Relaxed point defects in Y2Si2O7 (P21/c)

Each is one defect in a periodic cell, named by the atoms that it adds and removes. Nearby atoms may have rearranged, and its site needn't be the most stable one. Unless it was free, the lattice is the bulk crystal's, which may come from another functional.

One interstitial Ag atom (AgO56Si16Y16, charge +1), loosely relaxed in r2SCAN:
89
Lattice="-8.8136 0 -5.5542 0 -10.8518 0 -1.1763 0 11.1256" pbc="T T T"
O -7.601 -4.949 -4.697
O -8.356 -8.626 -4.15
O -5.706 -10.249 -3.51
Si -8.413 -4.157 -3.508
Y -6.171 -1.561 -3.281
O -6.116 -7.265 -2.956
O -7.364 -3.38 -2.551
O -4.746 -5.033 -2.258
Y -7.273 -9.123 -2.235
O -7.67 -0.429 -1.964
Si -5.212 -6.558 -1.81
O -8.677 -7.536 -1.389
O -3.953 -7.492 -1.412
O -5.104 -2.145 -1.407
Si -3.953 -1.17 -0.816
Si -8.532 -1.138 -0.788
Y -6.353 -3.837 -0.579
O -6.065 -6.092 -0.498
Y -1.748 -3.76 -0.54
O -6.476 -8.835 -0.175
O -1.732 -8.804 -0.196
O -4.67 -10.774 -0.046
O -9.341 -0.047 0.094
O -7.591 -2.012 0.203
O -2.96 -1.94 0.215
Y -2.907 -7.026 0.511
Y -7.738 -7.043 0.601
O -8.232 -4.78 0.59
O -3.334 -4.84 0.684
Si -5.438 -9.604 0.804
Si -0.704 -9.583 0.788
O -9.011 -8.692 1.445
O -4.276 -8.629 1.398
O -5.355 -3.259 1.384
O -0.718 -3.192 1.374
Si -4.191 -4.244 1.927
O -6.26 -10.316 2.033
O -1.555 -10.278 2.012
Si -8.941 -4.24 1.973
Y -6.725 -1.658 2.247
Y -2.102 -1.584 2.227
O -6.752 -7.446 2.568
O -2.015 -7.332 2.562
O -9.557 -5.562 2.702
O -4.925 -5.528 2.656
O -7.917 -3.496 2.977
O -3.188 -3.53 3.016
O -0.444 -5.17 3.054
Y -7.906 -9.26 3.31
Y -3.198 -9.198 3.276
Si -5.724 -6.674 3.54
O -8.333 -0.595 3.521
O -3.729 -0.556 3.517
Si -1.065 -6.596 3.639
O -0.852 -2.049 4.031
O -9.238 -7.645 4.236
O -4.579 -7.621 4.196
O -5.688 -2.272 4.197
O -6.585 -5.909 4.73
Si -9.265 -1.162 4.738
Ag -4.482 -4.363 4.808
Si -4.5 -1.29 4.768
O -1.937 -6.024 4.911
Y -1.714 -3.788 4.923
Y -7.307 -3.754 5.109
O -2.294 -8.952 5.311
O -6.939 -8.927 5.322
O -9.974 -10.745 5.466
O -3.409 -2.123 5.653
O -5.244 -0.157 5.694
O -8.315 -1.918 5.824
Y -3.475 -7.166 6.142
Y -8.118 -7.098 6.077
Si -5.974 -9.703 6.375
Si -1.323 -9.686 6.386
O -4.316 -5.256 6.776
O -6.042 -3.236 6.945
O -4.823 -8.737 6.973
O -1.324 -3.27 7.015
O -2.205 -10.329 7.602
Si -5.023 -4.195 7.78
Y -2.709 -1.653 7.769
O -2.563 -7.483 8.156
O -3.888 -3.387 8.6
Y -3.799 -9.22 8.906
Si -1.564 -6.68 9.146
O -4.273 -0.545 9.067
O -1.585 -2.155 9.692
O -2.422 -5.934 10.321

One interstitial Ag atom (AgO56Si16Y16, charge +3), loosely relaxed in r2SCAN:
89
Lattice="-8.8136 0 -5.5542 0 -10.8518 0 -1.1763 0 11.1256" pbc="T T T"
O -7.714 -4.981 -4.68
O -8.424 -8.687 -4.142
Si -8.422 -4.159 -3.441
O -5.722 -10.165 -3.224
Y -6.209 -1.535 -3.248
O -6.224 -7.396 -2.976
O -7.282 -3.416 -2.56
Y -7.488 -9.226 -2.168
O -7.864 -0.639 -2.192
Si -5.208 -6.574 -2.032
O -3.972 -7.494 -1.519
O -5.064 -2.121 -1.425
O -8.733 -7.545 -1.32
Si -8.589 -1.158 -0.832
Si -3.886 -1.169 -0.835
O -5.952 -5.92 -0.739
Y -6.411 -3.738 -0.517
Y -1.765 -3.801 -0.384
O -1.747 -8.839 -0.258
O -4.553 -10.663 -0.196
O -8.965 -10.519 -0.215
O -6.475 -8.82 -0.233
O -7.631 -1.916 0.226
O -2.945 -1.924 0.248
Y -2.901 -6.967 0.406
Y -7.545 -6.98 0.544
O -8.105 -4.821 0.626
Si -5.413 -9.591 0.703
Si -0.759 -9.627 0.763
O -3.386 -4.832 0.815
O -4.316 -8.52 1.266
O -5.387 -3.188 1.411
O -8.97 -8.544 1.498
O -0.716 -3.147 1.492
Si -8.967 -4.305 1.907
O -6.18 -10.329 1.957
O -1.65 -10.251 1.986
Si -4.258 -4.174 2.046
Y -6.736 -1.653 2.307
Y -2.103 -1.559 2.31
O -1.974 -7.26 2.473
O -6.712 -7.388 2.594
O -9.595 -5.622 2.638
O -5.025 -5.365 2.848
O -8.006 -3.511 2.945
Y -3.255 -9.022 3.067
O -0.448 -5.143 3.138
O -3.257 -3.389 3.057
Y -7.804 -9.213 3.335
O -8.393 -0.571 3.547
Si -5.735 -6.602 3.622
Si -1.071 -6.58 3.638
O -3.71 -0.307 3.612
O -9.272 -7.695 4.201
O -4.584 -7.594 4.204
O -5.848 -2.497 4.248
O -1.118 -1.984 4.339
Si -9.209 -1.207 4.827
O -2.019 -6.123 4.893
O -6.627 -6.021 4.88
Y -7.448 -3.97 4.988
Y -2.237 -3.91 4.962
O -2.276 -9.023 5.241
O -7.026 -9.047 5.424
Ag -3.047 -0.088 5.426
Si -5.223 -1.964 5.596
O -8.208 -1.987 5.835
O -3.599 -2.003 5.847
Y -8.25 -7.155 6.124
Y -3.59 -7.089 6.133
O -5.739 -0.506 6.054
Si -1.062 -9.564 6.269
O -3.927 -4.877 6.324
Si -6.119 -9.788 6.531
O -4.749 -8.982 6.842
O -5.782 -3.068 6.768
O -1.35 -3.344 6.937
O -2.037 -10.541 7.219
Si -4.778 -4.23 7.54
Y -2.499 -1.799 8.012
O -2.627 -7.563 8.112
O -5.773 -5.315 8.197
O -3.84 -3.496 8.625
Y -3.957 -9.233 8.944
O -4.13 -0.613 9.048
Si -1.596 -6.739 9.084
O -1.485 -2.299 9.834
O -2.458 -5.955 10.248
O -1.198 -0.001 11.101

One interstitial Ag atom (AgO56Si16Y16, charge -1), loosely relaxed in r2SCAN:
89
Lattice="-8.8136 0 -5.5542 0 -10.8518 0 -1.1763 0 11.1256" pbc="T T T"
O -7.587 -4.924 -4.71
O -8.346 -8.65 -4.178
O -5.69 -10.297 -3.572
Si -8.428 -4.167 -3.528
Y -6.223 -1.598 -3.276
O -6.129 -7.237 -3.003
O -7.428 -3.381 -2.528
Y -7.186 -9.093 -2.273
Si -5.04 -6.43 -2.03
O -7.698 -0.402 -1.989
O -4.759 -4.72 -1.906
O -8.648 -7.608 -1.445
O -3.938 -7.497 -1.401
O -5.162 -2.055 -1.393
O -1.274 -5.971 -0.761
Si -3.949 -1.157 -0.839
Si -8.569 -1.11 -0.81
O -6.067 -6.161 -0.653
Y -6.353 -3.875 -0.56
Y -1.791 -3.793 -0.585
O -6.454 -8.919 -0.187
O -1.736 -8.814 -0.199
O -4.559 -10.749 -0.002
O -9.383 -0.004 0.055
O -7.621 -1.968 0.189
O -2.951 -1.971 0.152
Y -7.642 -7.06 0.511
Y -2.958 -7.025 0.513
O -8.135 -4.841 0.696
Si -5.41 -9.621 0.82
Si -0.72 -9.592 0.798
O -3.312 -4.84 0.755
O -0.728 -3.209 1.333
O -8.994 -8.672 1.42
O -4.29 -8.617 1.438
O -5.348 -3.229 1.386
O -6.255 -10.327 2.035
O -1.58 -10.248 2.031
Si -8.94 -4.217 1.977
Si -4.188 -4.206 1.975
Y -6.748 -1.654 2.237
Y -2.099 -1.573 2.18
O -6.722 -7.436 2.529
O -2.03 -7.345 2.579
O -4.95 -5.478 2.672
O -9.654 -5.431 2.796
O -0.455 -5.212 3.009
O -7.939 -3.441 2.986
O -3.174 -3.44 2.993
Y -7.899 -9.22 3.28
Y -3.208 -9.173 3.325
O -3.751 -0.531 3.403
Si -5.734 -6.629 3.535
O -8.367 -0.552 3.528
Si -1.036 -6.642 3.643
O -0.887 -2.016 4.004
O -9.245 -7.624 4.202
O -4.613 -7.598 4.206
O -5.688 -2.234 4.175
O -6.696 -5.924 4.669
Si -9.285 -1.181 4.728
Si -4.497 -1.233 4.685
Y -1.782 -3.829 4.842
O -1.801 -6.088 4.971
Y -7.223 -3.755 5.082
O -6.97 -8.885 5.317
Ag -4.394 -4.406 5.288
O -2.345 -8.898 5.355
O -5.268 -0.058 5.523
O -3.378 -1.925 5.623
O -8.31 -1.938 5.791
Y -8.125 -7.062 6.074
Y -3.578 -7.029 6.17
Si -5.978 -9.684 6.328
Si -1.339 -9.644 6.386
O -1.264 -3.234 6.918
O -4.813 -8.767 6.958
O -6.13 -3.307 7.025
O -2.181 -10.321 7.617
O -5.141 -6.002 7.568
Y -2.711 -1.681 7.719
Si -5.085 -4.334 7.799
O -2.555 -7.449 8.134
O -3.794 -3.544 8.445
Y -3.793 -9.194 8.881
O -4.271 -0.551 9.031
Si -1.585 -6.653 9.153
O -1.6 -2.173 9.664
O -1.221 -10.82 11.077

One interstitial Ag atom (AgO56Si16Y16, charge -3), loosely relaxed in r2SCAN:
89
Lattice="-8.8136 0 -5.5542 0 -10.8518 0 -1.1763 0 11.1256" pbc="T T T"
O -8.395 -8.797 -4.124
O -5.799 -10.419 -3.533
O -8.779 -6.15 -3.521
Si -8.505 -4.453 -3.439
Y -6.302 -1.742 -3.289
O -6.095 -7.487 -3.021
O -7.373 -3.581 -2.56
Y -7.321 -9.217 -2.216
Si -5.075 -6.711 -2.035
O -7.841 -0.54 -2.043
O -8.591 -7.552 -1.368
O -5.124 -2.169 -1.423
O -3.993 -7.698 -1.339
O -5.886 -5.94 -0.854
Si -3.939 -1.252 -0.809
Si -8.709 -1.163 -0.807
O -1.478 -6.18 -0.593
Y -1.638 -3.927 -0.557
Y -6.474 -3.776 -0.531
O -6.405 -8.924 -0.17
O -1.797 -8.952 -0.123
O -0.103 -0.087 0.049
O -4.649 -0.052 0.056
O -2.923 -2.055 0.163
O -7.678 -1.914 0.187
Y -3.001 -7.104 0.644
Y -7.49 -6.985 0.562
O -3.435 -4.897 0.784
Si -5.448 -9.73 0.87
Si -0.78 -9.714 0.878
O -7.727 -4.752 0.873
O -8.973 -8.693 1.419
O -0.782 -3.399 1.418
O -5.387 -3.182 1.388
O -4.32 -8.754 1.519
Si -9.047 -4.491 2.007
Si -4.289 -4.209 1.992
O -6.364 -10.393 2.052
O -1.62 -10.352 2.123
Y -2.125 -1.715 2.228
Y -6.914 -1.765 2.288
O -6.733 -7.449 2.61
O -2.087 -7.376 2.662
O -5.049 -5.441 2.78
O -8.005 -3.584 3.044
O -3.323 -3.442 3.037
Y -7.954 -9.2 3.334
Y -3.162 -9.204 3.425
Si -0.911 -6.502 3.497
O -3.721 -0.559 3.528
Si -5.757 -6.65 3.62
O -0.698 -4.791 3.623
O -8.454 -0.536 3.559
O -1.064 -2.086 4.139
O -4.62 -7.644 4.213
O -9.316 -7.52 4.163
O -5.745 -2.203 4.165
Si -4.577 -1.235 4.747
Si -9.295 -1.226 4.778
O -6.56 -6.028 4.895
Y -7.131 -3.836 5.044
Y -2.25 -3.848 5.002
O -7.098 -8.891 5.398
O -0.639 -10.79 5.527
O -2.483 -8.904 5.52
O -5.344 -0.014 5.529
O -8.26 -1.957 5.774
O -3.563 -1.973 5.78
Ag -1.337 -6.282 6.076
Y -8.407 -6.986 6.18
Y -3.951 -7.038 6.226
O -4.033 -4.788 6.183
O -8.659 -4.736 6.282
Si -6.123 -9.723 6.395
Si -1.36 -9.631 6.429
O -1.209 -3.24 6.938
O -6.056 -3.29 6.994
O -4.962 -8.812 7.086
Si -4.843 -4.232 7.483
O -2.121 -10.346 7.697
Y -2.639 -1.726 7.798
O -5.415 -5.66 8.121
O -2.712 -7.35 8.183
O -3.882 -3.505 8.558
Y -3.751 -9.257 8.932
O -1.265 -4.973 8.979
O -4.265 -0.572 9.094
Si -1.724 -6.549 9.221
O -1.616 -2.193 9.721

One interstitial Ag atom (AgO56Si16Y16, charge -2, atomic moments summing to 0.6 μB), loosely relaxed in r2SCAN:
89
Lattice="-8.8136 0 -5.5542 0 -10.8518 0 -1.1763 0 11.1256" pbc="T T T"
O -8.371 -8.804 -4.157
O -8.78 -6.132 -3.63
O -5.805 -10.427 -3.52
Si -8.477 -4.432 -3.476
Y -6.311 -1.74 -3.25
O -6.114 -7.47 -3.011
O -7.362 -3.6 -2.546
Y -7.324 -9.242 -2.245
Si -5.111 -6.689 -2.012
O -7.843 -0.562 -1.989
O -8.602 -7.557 -1.442
O -5.169 -2.215 -1.351
O -4.005 -7.666 -1.337
O -5.942 -5.929 -0.83
Si -3.977 -1.279 -0.772
Si -8.726 -1.191 -0.765
O -1.414 -6.063 -0.707
Y -1.704 -3.864 -0.499
Y -6.575 -3.801 -0.476
O -6.409 -8.957 -0.199
O -1.775 -8.909 -0.147
O -0.144 -0.104 0.016
O -4.658 -0.067 0.095
O -2.949 -2.06 0.207
O -7.721 -1.954 0.257
Y -7.526 -7.081 0.557
Y -2.958 -7.081 0.585
Si -0.772 -9.703 0.849
O -3.421 -4.888 0.778
Si -5.426 -9.695 0.863
O -7.9 -4.863 1.009
O -8.962 -8.769 1.446
O -0.762 -3.367 1.424
O -5.434 -3.228 1.389
O -4.298 -8.704 1.48
Si -4.293 -4.215 1.988
O -6.32 -10.323 2.08
O -1.614 -10.322 2.105
Si -8.962 -4.223 2.09
Y -2.102 -1.68 2.262
Y -6.8 -1.649 2.304
O -6.766 -7.43 2.625
O -2.076 -7.354 2.612
O -5.039 -5.447 2.776
O -3.33 -3.423 3.015
O -7.987 -3.378 3.102
Si -0.847 -6.511 3.347
Y -7.938 -9.216 3.364
Y -3.161 -9.169 3.421
O -3.699 -0.53 3.543
Si -5.76 -6.646 3.616
O -0.676 -4.831 3.594
O -8.438 -0.537 3.564
O -9.33 -7.606 4.192
O -4.637 -7.647 4.222
O -5.699 -2.182 4.174
O -1.058 -2.128 4.157
Si -9.285 -1.236 4.776
Si -4.543 -1.21 4.769
O -6.563 -6 4.885
Y -2.298 -3.874 4.981
Y -7.057 -3.787 5.088
O -7.082 -8.887 5.416
O -2.479 -8.918 5.523
O -0.678 -10.836 5.56
O -5.328 -0.012 5.555
Ag -1.433 -6.45 5.813
O -3.54 -1.967 5.793
O -8.249 -1.932 5.798
Y -8.357 -6.985 6.152
O -4.08 -4.762 6.203
Y -4.016 -7.017 6.265
O -8.626 -4.701 6.257
Si -6.12 -9.729 6.412
Si -1.382 -9.663 6.452
O -1.252 -3.249 6.94
O -6.041 -3.237 7.042
O -4.976 -8.817 7.115
Si -4.854 -4.215 7.521
O -2.166 -10.362 7.715
Y -2.678 -1.705 7.819
O -2.697 -7.41 8.169
O -5.453 -5.627 8.155
O -0.977 -5.247 8.645
O -3.857 -3.519 8.587
Y -3.786 -9.28 8.941
O -4.309 -0.609 9.119
Si -1.689 -6.634 9.179
O -1.592 -2.236 9.716

One interstitial Ag atom (AgO56Si16Y16, atomic moments summing to 0.8 μB), loosely relaxed in r2SCAN:
89
Lattice="-8.8136 0 -5.5542 0 -10.8518 0 -1.1763 0 11.1256" pbc="T T T"
O -7.569 -4.927 -4.704
O -8.342 -8.612 -4.167
O -5.695 -10.26 -3.527
Si -8.407 -4.156 -3.521
Y -6.189 -1.575 -3.279
O -6.11 -7.234 -2.946
O -7.391 -3.371 -2.538
Y -7.249 -9.131 -2.25
O -4.874 -4.936 -2.094
O -7.689 -0.43 -1.97
Si -5.238 -6.533 -1.769
O -8.635 -7.578 -1.428
O -3.958 -7.452 -1.398
O -5.132 -2.132 -1.401
O -1.259 -5.949 -0.774
Si -3.967 -1.165 -0.829
Si -8.56 -1.142 -0.796
Y -6.384 -3.856 -0.546
Y -1.75 -3.762 -0.549
O -6.107 -6.137 -0.449
O -6.483 -8.859 -0.182
O -1.74 -8.785 -0.195
O -4.669 -10.779 -0.031
O -9.336 -0.046 0.111
O -7.615 -2.015 0.191
O -2.949 -1.93 0.176
Y -2.936 -6.999 0.544
Y -7.782 -7.053 0.603
O -3.347 -4.813 0.646
O -8.181 -4.801 0.666
Si -5.445 -9.607 0.81
Si -0.706 -9.561 0.787
O -0.7 -3.189 1.349
O -4.279 -8.635 1.399
O -5.378 -3.252 1.392
O -9.029 -8.703 1.463
Si -4.191 -4.227 1.917
O -6.272 -10.311 2.037
O -1.553 -10.249 2.013
Si -8.968 -4.219 1.975
Y -6.745 -1.646 2.237
Y -2.101 -1.574 2.193
O -6.748 -7.46 2.544
O -4.904 -5.58 2.54
O -2.02 -7.33 2.587
O -9.606 -5.506 2.75
O -3.155 -3.469 2.917
O -0.437 -5.2 3.01
O -7.971 -3.44 2.986
Y -7.901 -9.241 3.318
Y -3.201 -9.198 3.286
Si -5.708 -6.66 3.496
O -8.349 -0.568 3.521
O -3.741 -0.545 3.469
Si -1.022 -6.62 3.641
O -0.894 -2.023 4.02
O -9.232 -7.622 4.239
O -4.593 -7.63 4.181
O -5.712 -2.234 4.18
O -6.618 -5.892 4.651
Si -4.511 -1.267 4.729
Si -9.277 -1.154 4.731
Y -1.821 -3.805 4.864
O -1.783 -6.078 4.984
Ag -4.491 -4.504 4.976
Y -7.269 -3.727 5.08
O -2.303 -8.964 5.317
O -6.948 -8.899 5.334
O -3.416 -2.045 5.641
O -5.253 -0.112 5.63
O -8.319 -1.911 5.811
Y -8.094 -7.069 6.07
Y -3.476 -7.115 6.123
Si -5.967 -9.689 6.362
Si -1.339 -9.696 6.397
O -4.815 -8.734 6.966
O -6.058 -3.261 6.977
O -1.349 -3.274 6.97
O -4.571 -5.524 7.088
O -2.222 -10.343 7.609
Y -2.748 -1.666 7.75
Si -5.105 -4.237 7.877
O -2.546 -7.487 8.157
O -3.911 -3.411 8.597
Y -3.802 -9.195 8.893
O -4.308 -0.526 9.045
Si -1.576 -6.671 9.161
O -1.603 -2.136 9.677
O -1.175 -10.745 11.034

One interstitial Ag atom (AgO56Si16Y16, charge +2, atomic moments summing to 0.9 μB), loosely relaxed in r2SCAN:
89
Lattice="-8.8136 0 -5.5542 0 -10.8518 0 -1.1763 0 11.1256" pbc="T T T"
O -7.539 -4.895 -4.735
O -8.388 -8.649 -4.148
Si -8.406 -4.197 -3.566
O -5.692 -10.261 -3.52
Y -6.233 -1.552 -3.303
O -6.133 -7.288 -2.97
O -7.522 -3.432 -2.424
Y -7.285 -9.127 -2.254
O -4.704 -5.085 -2.336
O -7.677 -0.431 -1.975
Si -5.199 -6.593 -1.848
O -8.713 -7.586 -1.353
O -3.959 -7.531 -1.422
O -5.111 -2.146 -1.448
Si -3.945 -1.184 -0.848
Si -8.57 -1.074 -0.798
O -1.264 -5.966 -0.744
Y -6.199 -3.856 -0.588
O -6.045 -6.094 -0.542
Y -1.778 -3.783 -0.535
O -6.465 -8.854 -0.194
O -1.739 -8.853 -0.215
O -4.663 -10.79 -0.077
O -0.043 -0.01 0.009
O -7.728 -2.144 0.111
O -9.194 -10.802 0.171
O -2.992 -1.987 0.195
Y -2.917 -7.078 0.503
Y -7.671 -7.103 0.608
O -3.439 -4.881 0.725
O -8.165 -4.846 0.666
Si -5.436 -9.636 0.788
Si -0.736 -9.617 0.808
O -4.293 -8.658 1.405
O -5.409 -3.248 1.4
O -0.757 -3.237 1.403
O -9.032 -8.623 1.51
O -6.292 -10.344 1.998
O -1.608 -10.25 2.047
Si -8.966 -4.276 2.025
Si -4.246 -4.221 1.967
Y -6.844 -1.658 2.211
Y -2.136 -1.544 2.207
O -6.7 -7.391 2.593
O -2.069 -7.377 2.569
O -9.611 -5.549 2.77
O -4.934 -5.362 2.929
O -0.375 -5.324 2.934
O -7.955 -3.492 2.994
O -3.189 -3.469 2.987
Y -7.884 -9.241 3.33
Y -3.246 -9.208 3.309
O -8.393 -0.571 3.548
O -3.754 -0.551 3.493
Si -1.087 -6.666 3.616
Si -5.732 -6.636 3.643
O -5.755 -2.216 4.123
O -1.007 -1.862 4.077
O -9.268 -7.673 4.241
O -4.564 -7.587 4.242
Si -4.603 -1.225 4.713
O -6.626 -5.944 4.823
Y -0.867 -3.871 4.804
Si -9.293 -1.209 4.761
O -1.908 -5.931 4.855
Ag -3.873 -4.108 4.86
Y -7.175 -3.775 5.074
O -6.981 -8.861 5.345
O -2.267 -8.92 5.326
O -5.295 -0.043 5.583
O -3.62 -2.092 5.704
O -8.321 -1.989 5.813
Y -8.181 -7.079 6.084
Y -3.443 -7.144 6.151
Si -5.997 -9.644 6.368
Si -1.299 -9.644 6.416
O -4.35 -5.138 6.598
O -1.306 -3.34 6.913
O -4.83 -8.696 6.968
O -6.078 -3.195 6.973
O -2.208 -10.349 7.573
Si -5.027 -4.167 7.732
Y -2.672 -1.693 7.744
O -2.61 -7.462 8.175
O -3.87 -3.422 8.572
Y -3.807 -9.254 8.884
O -4.246 -0.583 9.043
Si -1.596 -6.7 9.182
O -1.602 -2.204 9.683
